Relaxed structures from a DFT study of W on Al's site at the top of the slip by 1/6[11-2] on (111) in Al (Fm-3m)

They can include metastable forms and reference structures, such as a clean host or a free molecule. Learned potentials proposed many of the starting structures, and made any amorphous part.

A guest at one site (Al119W), relaxed in r2SCAN with the slip held:
120
Lattice="8.4746 -4.8928 0 0 9.7857 0 -0.5367 1.3211 23.1766" pbc="T T T"
Al 5.65 -1.631 1.101
Al 1.414 0.816 1.104
Al 4.236 0.818 1.106
Al 7.063 0.815 1.102
Al -0.001 3.262 1.098
Al 2.826 3.26 1.103
Al 5.651 3.263 1.096
Al 1.414 5.708 1.104
Al 4.236 5.709 1.103
Al 7.061 5.708 1.105
Al -0.001 8.156 1.103
Al 2.824 8.153 1.099
Al 4.233 -0.816 3.415
Al 7.06 -0.814 3.413
Al 0.005 1.634 3.414
Al 2.825 1.631 3.442
Al 5.646 1.635 3.417
Al 1.411 4.073 3.415
Al 4.238 4.073 3.414
Al 7.065 4.079 3.412
Al -0.001 6.525 3.403
Al 2.825 6.521 3.414
Al 5.649 6.522 3.403
Al 1.418 8.971 3.413
Al 7.054 -2.444 5.714
Al 5.64 0.007 5.722
Al 7.068 2.452 5.721
Al -0.009 4.898 5.717
Al 2.826 4.88 5.72
Al 5.657 4.895 5.719
Al 1.411 7.331 5.715
Al 4.238 7.327 5.718
Al 0.008 9.791 5.717
Al 2.825 0.003 5.76
Al 1.416 2.447 5.762
Al 4.239 2.448 5.767
Al 5.616 -1.612 8.033
Al 7.026 0.845 8.037
Al -0.054 3.298 8.004
Al 5.702 3.292 8.025
Al 1.413 5.669 8.031
Al 4.244 5.661 8.037
Al 7.096 5.731 8.03
Al 2.829 8.089 8.004
Al 0.036 8.173 8.031
Al 1.436 0.829 8.086
Al 4.203 0.837 8.096
Al 2.827 3.222 8.096
Al 4.208 -0.794 10.329
Al 7.066 -0.807 10.334
Al 0.04 1.666 10.322
Al 1.416 4.041 10.327
Al 7.065 4.079 10.338
Al -0.001 6.539 10.336
Al 2.833 6.524 10.335
Al 5.663 6.515 10.339
Al 1.463 8.986 10.323
W 2.803 1.618 10.388
Al 5.596 1.641 10.352
Al 4.22 4.027 10.352
Al 5.091 -1.944 12.699
Al 7.89 -1.943 12.733
Al 0.929 0.535 12.664
Al 3.713 0.497 12.689
Al 6.527 0.509 12.725
Al 2.287 2.967 12.688
Al 5.117 2.953 12.729
Al 7.948 2.972 12.71
Al 0.863 5.383 12.697
Al 3.706 5.4 12.726
Al 6.548 5.396 12.71
Al 2.264 7.806 12.735
Al 7.941 -3.573 15.029
Al 3.695 -1.128 15.03
Al 6.522 -1.124 15.035
Al 2.286 1.319 15.011
Al 5.108 1.319 15.019
Al 7.939 1.328 15.025
Al 0.872 3.765 15.027
Al 3.696 3.764 15.019
Al 6.539 3.774 15.035
Al 2.288 6.212 15.035
Al 5.118 6.212 15.025
Al 0.877 8.664 15.033
Al 6.527 -2.756 17.341
Al 2.287 -0.311 17.335
Al 5.111 -0.309 17.346
Al 7.938 -0.304 17.339
Al 0.874 2.135 17.334
Al 3.698 2.135 17.325
Al 6.526 2.137 17.342
Al 2.289 4.582 17.345
Al 5.113 4.583 17.343
Al 7.938 4.582 17.348
Al 0.877 7.031 17.341
Al 3.704 7.026 17.339
Al 5.113 -1.938 19.655
Al 7.937 -1.941 19.655
Al 0.876 0.506 19.66
Al 3.698 0.508 19.655
Al 6.527 0.507 19.657
Al 2.289 2.949 19.653
Al 5.11 2.95 19.656
Al 7.938 2.951 19.653
Al 0.879 5.398 19.658
Al 3.703 5.4 19.658
Al 6.524 5.398 19.656
Al 2.288 7.844 19.654
Al 7.937 -3.571 21.968
Al 3.702 -1.126 21.964
Al 6.525 -1.127 21.966
Al 2.289 1.323 21.97
Al 5.114 1.322 21.967
Al 7.937 1.321 21.968
Al 0.878 3.768 21.962
Al 3.7 3.769 21.964
Al 6.526 3.767 21.963
Al 2.288 6.214 21.968
Al 5.112 6.214 21.968
Al 0.875 8.659 21.965

A guest at one site (Al119W), relaxed in r2SCAN with the slip held:
120
Lattice="8.4746 -4.8928 0 0 9.7857 0 -0.5367 1.3211 23.1766" pbc="T T T"
Al 5.647 -1.63 1.105
Al 1.413 0.816 1.134
Al 4.234 0.82 1.11
Al 7.062 0.816 1.097
Al -0.001 3.257 1.106
Al 2.826 3.258 1.106
Al 5.653 3.264 1.105
Al 1.411 5.705 1.106
Al 4.236 5.708 1.097
Al 7.067 5.711 1.107
Al 0.006 8.156 1.106
Al 2.82 8.156 1.107
Al 4.227 -0.81 3.409
Al 7.052 -0.811 3.409
Al 0 1.633 3.449
Al 5.659 1.638 3.409
Al 1.412 4.065 3.406
Al 4.247 4.081 3.407
Al 7.072 4.084 3.406
Al 0 6.513 3.409
Al 2.823 6.511 3.41
Al 5.641 6.529 3.409
Al 1.412 8.97 3.448
Al 2.828 1.633 3.45
Al 7.013 -2.421 5.711
Al 5.616 0.022 5.724
Al 4.29 2.477 5.708
Al 7.098 2.466 5.728
Al -0.004 4.852 5.725
Al 2.826 4.851 5.724
Al 5.685 4.914 5.727
Al 1.409 7.284 5.71
Al 4.201 7.355 5.726
Al 2.796 0.018 5.77
Al 1.413 2.413 5.77
Al 0.03 9.804 5.774
Al 5.65 -1.638 8.016
W 1.428 0.824 8.048
Al 4.194 0.816 8.019
Al 7.058 0.818 8.023
Al 0.02 3.217 8.022
Al 2.804 3.224 8.019
Al 5.651 3.263 8.024
Al 1.406 5.712 8.016
Al 4.237 5.704 8.023
Al 7.112 5.702 8.033
Al 0.02 8.2 8.033
Al 2.795 8.195 8.022
Al 4.302 -0.853 10.338
Al 7.102 -0.824 10.316
Al 0.022 1.613 10.303
Al 2.811 1.623 10.293
Al 5.612 1.606 10.328
Al 4.198 4.058 10.328
Al 1.413 4.153 10.339
Al 5.686 6.493 10.33
Al -0.008 6.573 10.33
Al 2.836 6.564 10.316
Al 1.408 8.998 10.304
Al 6.989 4.034 10.369
Al 5.125 -1.951 12.719
Al 7.943 -1.946 12.708
Al 0.864 0.498 12.697
Al 3.698 0.505 12.678
Al 6.524 0.504 12.704
Al 2.288 2.95 12.679
Al 7.937 2.947 12.745
Al 5.128 2.959 12.72
Al 0.874 5.415 12.72
Al 3.696 5.398 12.704
Al 6.52 5.4 12.742
Al 2.285 7.851 12.71
Al 7.938 -3.573 15.033
Al 3.699 -1.122 15.029
Al 6.528 -1.12 15.031
Al 2.288 1.32 15.007
Al 5.112 1.321 15.031
Al 7.938 1.318 15.042
Al 0.879 3.766 15.029
Al 3.699 3.767 15.032
Al 2.293 6.212 15.03
Al 5.109 6.215 15.04
Al 0.876 8.66 15.034
Al 6.523 3.766 15.05
Al 6.524 -2.756 17.347
Al 2.287 -0.307 17.343
Al 5.114 -0.308 17.345
Al 7.943 -0.312 17.348
Al 0.878 2.134 17.34
Al 3.696 2.134 17.341
Al 6.524 2.135 17.346
Al 2.29 4.584 17.346
Al 5.11 4.583 17.348
Al 0.876 7.028 17.345
Al 3.7 7.034 17.345
Al 7.937 4.583 17.353
Al 5.113 -1.942 19.659
Al 7.94 -1.941 19.656
Al 0.877 0.507 19.661
Al 3.701 0.507 19.66
Al 6.525 0.505 19.66
Al 2.289 2.953 19.656
Al 5.113 2.951 19.657
Al 7.937 2.951 19.659
Al 0.875 5.398 19.662
Al 3.699 5.398 19.661
Al 6.524 5.398 19.663
Al 2.289 7.846 19.657
Al 7.939 -3.571 21.972
Al 3.701 -1.125 21.968
Al 6.525 -1.126 21.965
Al 2.286 1.323 21.973
Al 5.114 1.32 21.969
Al 7.94 1.321 21.971
Al 0.876 3.765 21.97
Al 3.701 3.769 21.964
Al 6.524 3.768 21.969
Al 2.287 6.215 21.971
Al 5.112 6.214 21.972
Al 0.875 8.658 21.966

A guest at one site (Al119W), relaxed in r2SCAN with the slip held:
120
Lattice="8.4746 -4.8928 0 0 9.7857 0 -0.5367 1.3211 23.1766" pbc="T T T"
Al 5.639 -1.624 1.1
Al 1.413 0.813 1.137
Al 4.226 0.823 1.1
Al 7.05 0.821 1.099
Al -0.003 3.265 1.138
Al 2.829 3.265 1.139
Al 5.661 3.27 1.101
Al 1.413 5.695 1.097
Al 4.249 5.713 1.099
Al 7.073 5.715 1.099
Al 0.001 8.141 1.1
Al 2.823 8.14 1.1
Al 4.199 -0.798 3.415
Al 7.01 -0.786 3.398
Al 5.616 1.656 3.414
Al 4.29 4.108 3.399
Al 7.1 4.095 3.416
Al -0.004 6.482 3.414
Al 2.827 6.48 3.414
Al 5.684 6.548 3.414
Al 1.412 8.91 3.398
Al 0.028 1.647 3.451
Al 2.798 1.647 3.452
Al 1.413 4.047 3.451
Al 7.114 -2.447 5.716
Al 2.799 0.045 5.715
Al 5.651 -0.001 5.716
W 1.413 2.446 5.697
Al 4.187 2.446 5.713
Al 7.062 2.446 5.718
Al 0.027 4.848 5.714
Al 2.8 4.849 5.713
Al 5.648 4.892 5.718
Al 1.411 7.341 5.716
Al 4.236 7.339 5.718
Al 0.025 9.831 5.716
Al 5.685 -1.662 8.016
Al 4.291 0.784 8.029
Al 7.102 0.799 8.014
Al 1.41 0.85 7.968
Al 0.03 3.242 7.968
Al 2.794 3.244 7.968
Al 5.614 3.239 8.019
Al 4.2 5.69 8.018
Al 7.011 5.678 8.03
Al 1.413 5.771 8.03
Al -0.008 8.202 8.016
Al 2.83 8.198 8.015
Al 4.248 -0.824 10.337
Al 7.076 -0.822 10.335
Al -0.004 1.628 10.29
Al 2.829 1.628 10.288
Al 5.659 1.63 10.341
Al 1.414 4.082 10.291
Al 7.052 4.072 10.344
Al -0.002 6.539 10.336
Al 2.828 6.533 10.342
Al 5.639 6.517 10.343
Al 1.414 8.986 10.338
Al 4.219 4.066 10.352
Al 7.937 -1.95 12.707
Al 5.114 -1.937 12.729
Al 0.868 0.508 12.709
Al 3.696 0.51 12.717
Al 6.528 0.507 12.722
Al 2.289 2.951 12.686
Al 5.117 2.952 12.735
Al 7.942 2.953 12.73
Al 0.879 5.395 12.716
Al 3.702 5.403 12.736
Al 6.52 5.395 12.731
Al 2.289 7.845 12.722
Al 7.937 -3.572 15.043
Al 3.7 -1.121 15.039
Al 6.527 -1.126 15.04
Al 2.285 1.324 15.034
Al 5.114 1.321 15.043
Al 7.943 1.319 15.043
Al 0.878 3.763 15.03
Al 3.695 3.765 15.041
Al 6.526 3.767 15.044
Al 2.288 6.215 15.043
Al 5.113 6.215 15.047
Al 0.876 8.661 15.039
Al 2.289 -0.309 17.347
Al 7.941 -0.31 17.346
Al 2.287 4.584 17.347
Al 5.112 4.582 17.35
Al 6.525 -2.756 17.354
Al 5.113 -0.312 17.35
Al 0.877 2.138 17.352
Al 3.701 2.136 17.351
Al 6.525 2.136 17.352
Al 7.937 4.583 17.35
Al 0.875 7.03 17.354
Al 3.699 7.029 17.353
Al 5.112 -1.941 19.663
Al 7.939 -1.94 19.666
Al 0.875 0.504 19.659
Al 3.701 0.505 19.66
Al 6.525 0.505 19.657
Al 2.286 2.954 19.666
Al 5.115 2.951 19.66
Al 7.94 2.952 19.663
Al 0.876 5.396 19.664
Al 3.701 5.4 19.657
Al 6.524 5.4 19.662
Al 2.287 7.846 19.662
Al 7.943 -3.571 21.973
Al 3.699 -1.125 21.963
Al 6.53 -1.124 21.974
Al 2.283 1.322 21.973
Al 5.109 1.323 21.972
Al 7.937 1.316 21.972
Al 0.876 3.767 21.999
Al 3.698 3.772 21.976
Al 6.526 3.768 21.963
Al 2.289 6.21 21.972
Al 5.116 6.216 21.972
Al 0.875 8.657 21.973

A guest at one site (Al119W), relaxed in r2SCAN with the slip held:
120
Lattice="8.4746 -4.8928 0 0 9.7857 0 -0.5367 1.3211 23.1766" pbc="T T T"
Al 5.612 -1.613 1.106
Al 8.423 -1.601 1.091
Al 1.44 0.832 1.147
Al 4.21 0.831 1.148
Al 7.028 0.84 1.106
Al 2.825 3.231 1.147
Al 5.701 3.292 1.093
Al 1.41 5.666 1.105
Al 4.24 5.665 1.106
Al 7.096 5.733 1.107
Al 2.825 8.095 1.09
Al 0.038 8.172 1.108
Al 4.213 -0.773 3.406
Al 7.061 -0.815 3.405
Al 0.05 1.632 3.405
W 2.825 1.63 3.409
Al 5.601 1.63 3.406
Al 1.438 4.035 3.406
Al 4.212 4.035 3.405
Al 7.063 4.078 3.405
Al 0 6.523 3.405
Al 2.825 6.523 3.405
Al 5.649 6.524 3.405
Al 1.437 9.013 3.406
Al 7.096 -2.471 5.706
Al 2.825 0.03 5.666
Al 5.701 -0.031 5.722
Al 1.439 2.43 5.665
Al 4.21 2.43 5.668
Al 7.029 2.422 5.708
Al 0.039 4.875 5.706
Al 5.612 4.877 5.707
Al 2.824 4.954 5.722
Al 1.409 7.382 5.707
Al 4.24 7.382 5.706
Al -0.051 9.756 5.722
Al 5.662 -1.636 8.022
Al 1.407 0.812 7.98
Al 4.241 0.812 7.981
Al 7.072 0.81 8.022
Al 0.011 3.256 8.021
Al 2.825 3.266 7.983
Al 5.639 3.255 8.023
Al 1.414 5.723 8.021
Al 4.237 5.72 8.023
Al 7.052 5.7 8.022
Al -0.012 8.151 8.024
Al 2.826 8.168 8.024
Al 4.239 -0.811 10.332
Al 7.066 -0.817 10.335
Al 0.005 1.628 10.332
Al 2.826 1.631 10.302
Al 5.644 1.627 10.335
Al 1.417 4.079 10.331
Al 4.229 4.076 10.336
Al 7.058 4.074 10.336
Al 0 6.528 10.344
Al 2.825 6.527 10.334
Al 5.652 6.52 10.344
Al 1.413 8.975 10.334
Al 5.111 -1.936 12.722
Al 7.936 -1.942 12.725
Al 0.873 0.504 12.73
Al 3.696 0.508 12.719
Al 6.528 0.508 12.725
Al 2.29 2.948 12.715
Al 5.113 2.952 12.725
Al 7.938 2.953 12.725
Al 0.88 5.396 12.725
Al 3.704 5.4 12.725
Al 6.526 5.397 12.727
Al 2.286 7.843 12.724
Al 7.937 -3.572 15.047
Al 3.7 -1.124 15.039
Al 6.525 -1.127 15.042
Al 2.29 1.322 15.046
Al 5.114 1.321 15.043
Al 7.938 1.321 15.043
Al 0.878 3.767 15.038
Al 3.7 3.769 15.039
Al 6.525 3.767 15.043
Al 2.288 6.214 15.045
Al 5.112 6.214 15.044
Al 0.875 8.66 15.043
Al 2.288 -0.312 17.35
Al 7.937 -0.31 17.348
Al 5.114 4.584 17.347
Al 6.524 -2.757 17.353
Al 5.114 -0.31 17.351
Al 0.877 2.137 17.356
Al 3.699 2.138 17.356
Al 6.527 2.136 17.351
Al 2.288 4.581 17.354
Al 7.937 4.584 17.352
Al 0.878 7.029 17.354
Al 3.7 7.03 17.353
Al 5.112 -1.942 19.656
Al 7.942 -1.94 19.667
Al 0.881 0.507 19.666
Al 3.696 0.507 19.666
Al 6.522 0.507 19.664
Al 2.288 2.952 19.693
Al 5.11 2.957 19.669
Al 7.938 2.953 19.656
Al 0.875 5.394 19.665
Al 3.702 5.394 19.665
Al 6.528 5.4 19.664
Al 2.288 7.842 19.665
Al 7.947 -3.566 21.966
Al 3.7 -1.14 21.967
Al 6.515 -1.119 21.968
Al 2.288 1.319 22.006
Al 5.103 1.328 21.966
Al 7.927 1.327 21.966
Al 0.873 3.771 22.007
Al 3.704 3.77 22.007
Al 6.535 3.775 21.969
Al 2.288 6.202 21.963
Al 5.124 6.218 21.967
Al 0.877 8.647 21.967

A guest at one site (Al119W), relaxed in r2SCAN with the slip held:
120
Lattice="8.4746 -4.8928 0 0 9.7857 0 -0.5367 1.3211 23.1766" pbc="T T T"
Al 5.65 -1.63 1.099
W 1.41 0.814 1.099
Al 4.188 0.815 1.099
Al 7.063 0.816 1.098
Al 0.025 3.221 1.099
Al 2.801 3.219 1.099
Al 5.649 3.262 1.099
Al 1.413 5.708 1.099
Al 4.237 5.709 1.099
Al 7.11 5.71 1.098
Al 0.025 8.196 1.099
Al 2.801 8.197 1.099
Al 4.289 -0.846 3.414
Al 7.1 -0.833 3.398
Al 0.027 1.616 3.356
Al 2.798 1.614 3.356
Al 5.616 1.606 3.398
Al 7.01 4.047 3.412
Al 1.412 4.137 3.414
Al 4.199 4.061 3.397
Al 5.684 6.5 3.398
Al -0.002 6.567 3.399
Al 2.828 6.566 3.399
Al 1.413 9 3.356
Al 7.072 -2.452 5.715
Al 2.828 -0.004 5.674
Al 5.66 -0.006 5.714
Al 1.412 2.45 5.675
Al 4.227 2.44 5.716
Al 7.052 2.442 5.715
Al 0.001 4.906 5.714
Al 2.824 4.905 5.714
Al 5.64 4.887 5.713
Al 4.248 7.334 5.715
Al 1.413 7.351 5.718
Al -0.004 9.783 5.674
Al 5.654 -1.633 8.019
Al 1.412 0.815 7.989
Al 4.233 0.814 8.015
Al 7.064 0.817 8.027
Al 0.003 3.261 8.017
Al 2.819 3.261 8.016
Al 5.646 3.259 8.018
Al 1.413 5.712 8.018
Al 4.238 5.708 8.026
Al 7.066 5.705 8.015
Al 0.001 8.159 8.018
Al 2.825 8.159 8.017
Al 4.236 -0.815 10.34
Al 7.062 -0.816 10.338
Al 0.003 1.63 10.333
Al 2.824 1.63 10.333
Al 5.65 1.631 10.334
Al 1.412 4.077 10.339
Al 4.236 4.075 10.337
Al 7.062 4.077 10.345
Al 0.002 6.524 10.338
Al 2.822 6.524 10.335
Al 5.65 6.524 10.339
Al 1.413 8.973 10.336
Al 5.113 -1.942 12.726
Al 7.94 -1.941 12.722
Al 0.876 0.507 12.729
Al 3.701 0.506 12.726
Al 6.526 0.506 12.725
Al 2.288 2.952 12.722
Al 5.115 2.952 12.723
Al 7.937 2.951 12.726
Al 0.875 5.398 12.728
Al 3.699 5.399 12.725
Al 6.523 5.399 12.73
Al 2.288 7.845 12.722
Al 7.939 -3.571 15.049
Al 3.7 -1.125 15.042
Al 6.525 -1.126 15.04
Al 2.286 1.322 15.049
Al 5.115 1.321 15.043
Al 7.94 1.32 15.045
Al 0.876 3.765 15.046
Al 3.701 3.768 15.038
Al 6.526 3.768 15.045
Al 2.288 6.214 15.045
Al 5.111 6.214 15.045
Al 0.875 8.659 15.042
Al 6.526 2.137 17.347
Al 3.699 7.029 17.347
Al 6.529 -2.754 17.357
Al 2.284 -0.309 17.356
Al 5.109 -0.308 17.355
Al 7.937 -0.314 17.355
Al 0.876 2.137 17.384
Al 3.697 2.141 17.359
Al 2.288 4.579 17.355
Al 5.116 4.585 17.355
Al 7.944 4.584 17.356
Al 0.875 7.026 17.356
Al 5.102 -1.933 19.66
Al 7.936 -1.937 19.701
Al 0.876 0.503 19.7
Al 3.691 0.512 19.66
Al 6.515 0.511 19.659
Al 7.94 2.939 19.659
Al 2.291 2.954 19.702
Al 5.123 2.959 19.661
Al 0.876 5.386 19.657
Al 3.711 5.403 19.659
Al 6.535 5.404 19.659
Al 2.288 7.831 19.66
Al 3.663 -1.107 21.974
Al 6.474 -1.095 21.958
Al -0.51 1.337 22.014
Al 2.261 1.337 22.016
Al 5.079 1.345 21.975
Al 7.936 1.279 21.973
Al 0.875 3.736 22.016
Al 3.752 3.798 21.96
Al 6.563 3.784 21.975
Al 2.29 6.171 21.974
Al 5.147 6.239 21.974
Al 0.876 8.601 21.957
